Relaxed structures from a DFT study of BF adsorbed on Mo(110)

They can include metastable forms and reference structures, such as a clean host or a free molecule. Learned potentials proposed many of the starting structures, and made any amorphous part.

A slab (BFMo64), relaxed in rev-vdW-DF2 with the first 32 atoms held:
66
Lattice="10.9074 0 0 -3.6358 10.2836 0 0 0 25" pbc="T T F"
Mo 0 0 6
Mo 2.727 0 6
Mo 5.454 0 6
Mo 8.181 0 6
Mo -0.909 2.571 6
Mo 1.818 2.571 6
Mo 4.545 2.571 6
Mo 7.272 2.571 6
Mo -1.818 5.142 6
Mo 0.909 5.142 6
Mo 3.636 5.142 6
Mo 6.363 5.142 6
Mo -2.727 7.713 6
Mo 0 7.713 6
Mo 2.727 7.713 6
Mo 5.454 7.713 6
Mo 0.909 1.285 8.226
Mo 3.636 1.285 8.226
Mo 6.363 1.285 8.226
Mo 9.089 1.285 8.226
Mo 0 3.856 8.226
Mo 2.727 3.856 8.226
Mo 5.454 3.856 8.226
Mo 8.181 3.856 8.226
Mo -0.909 6.427 8.226
Mo 1.818 6.427 8.226
Mo 4.545 6.427 8.226
Mo 7.272 6.427 8.226
Mo -1.818 8.998 8.226
Mo 0.909 8.998 8.226
Mo 3.636 8.998 8.226
Mo 6.363 8.998 8.226
Mo 0.014 0.02 10.436
Mo 3.622 5.122 10.437
Mo 5.454 7.712 10.449
Mo 8.183 0.002 10.468
Mo -0.912 2.577 10.463
Mo 1.818 2.571 10.46
Mo 4.548 2.565 10.463
Mo 7.272 2.571 10.459
Mo 0.902 5.143 10.463
Mo 6.362 5.139 10.469
Mo 9.079 5.149 10.476
Mo -2.725 7.715 10.469
Mo 0 7.712 10.459
Mo 2.726 7.71 10.468
Mo -0.902 10.282 10.463
Mo 1.828 10.276 10.476
Mo 0.901 1.275 12.585
Mo 3.622 1.295 12.602
Mo 6.37 1.272 12.6
Mo 9.061 1.302 12.606
Mo 0.015 3.846 12.601
Mo 5.484 3.838 12.605
Mo 2.735 3.867 12.586
Mo 8.175 3.868 12.6
Mo -0.922 6.428 12.6
Mo 1.792 6.448 12.606
Mo 4.519 6.388 12.603
Mo -1.791 8.976 12.605
Mo 0.924 8.996 12.6
Mo 6.391 9.036 12.603
Mo 7.222 6.462 12.665
Mo 3.687 8.961 12.663
B 5.46 7.71 14.135
F 5.46 7.707 15.469

A slab (BFMo64), relaxed in rev-vdW-DF2 with the first 32 atoms held:
66
Lattice="10.9074 0 0 -3.6358 10.2836 0 0 0 25" pbc="T T F"
Mo 0 0 6
Mo 2.727 0 6
Mo 5.454 0 6
Mo 8.181 0 6
Mo -0.909 2.571 6
Mo 1.818 2.571 6
Mo 4.545 2.571 6
Mo 7.272 2.571 6
Mo -1.818 5.142 6
Mo 0.909 5.142 6
Mo 3.636 5.142 6
Mo 6.363 5.142 6
Mo -2.727 7.713 6
Mo 0 7.713 6
Mo 2.727 7.713 6
Mo 5.454 7.713 6
Mo 0.909 1.285 8.226
Mo 3.636 1.285 8.226
Mo 6.363 1.285 8.226
Mo 9.089 1.285 8.226
Mo 0 3.856 8.226
Mo 2.727 3.856 8.226
Mo 5.454 3.856 8.226
Mo 8.181 3.856 8.226
Mo -0.909 6.427 8.226
Mo 1.818 6.427 8.226
Mo 4.545 6.427 8.226
Mo 7.272 6.427 8.226
Mo -1.818 8.998 8.226
Mo 0.909 8.998 8.226
Mo 3.636 8.998 8.226
Mo 6.363 8.998 8.226
Mo 5.468 0.02 10.437
Mo 9.075 5.122 10.437
Mo 0 7.713 10.45
Mo 2.728 0.002 10.468
Mo -0.906 2.565 10.463
Mo 1.818 2.571 10.459
Mo 4.541 2.577 10.463
Mo 7.272 2.571 10.46
Mo 0.907 5.14 10.468
Mo 3.626 5.149 10.476
Mo 6.356 5.143 10.463
Mo 2.728 7.715 10.468
Mo 5.454 7.713 10.459
Mo 8.179 7.71 10.468
Mo -3.626 10.276 10.476
Mo 4.551 10.282 10.463
Mo 0.915 1.273 12.601
Mo 3.607 1.303 12.606
Mo 6.355 1.275 12.586
Mo 9.076 1.295 12.602
Mo 0.029 3.839 12.606
Mo 5.467 3.847 12.602
Mo 2.721 3.869 12.601
Mo 8.188 3.867 12.586
Mo -0.936 6.389 12.604
Mo 4.531 6.429 12.601
Mo 7.246 6.449 12.606
Mo 0.936 9.037 12.604
Mo 3.662 8.977 12.606
Mo 6.376 8.997 12.601
Mo 1.767 6.464 12.664
Mo -1.767 8.962 12.665
B 0 7.713 14.136
F 0 7.712 15.47
